Relaxed structures: PtAl with Pd on 1 of 12 Pt sites and Ga on 2 of 12 Al sites

The cell and atoms relaxed within their starting symmetry. The learned potential PET-MAD chose the sites of any additives.

The crystal (Al10Ga2PdPt11), relaxed in r2SCAN:
24
Lattice="6.9018 -0.0006 -0.0018 -3.4514 5.9788 0.0004 -0.0022 -0.0006 8.4658" pbc="T T T"
Al 2.794 2.34 0.447
Ga -1.708 4.246 0.448
Ga 2.35 5.368 0.439
Pt 3.448 0.009 1.329
Al 0.002 1.992 1.491
Pt 4.512 2.596 2.397
Pt 1.723 3.738 2.394
Pt -2.79 5.605 2.414
Al 5.176 0.241 3.273
Al 2.375 1.371 3.271
Al -0.651 4.361 3.274
Pt 0.001 1.994 4.116
Al 3.449 3.985 4.329
Pt 4.101 1.621 5.21
Pt 1.08 4.605 5.217
Pt -1.731 5.728 5.218
Al 6.248 0.385 6.068
Al 1.722 2.228 6.072
Al -1.067 3.363 6.065
Pd 3.448 3.98 6.92
Al 3.45 0.008 7.147
Pt 1.039 0.602 8.013
Pt 5.159 1.809 8.012
Pt 0.701 3.579 8.008
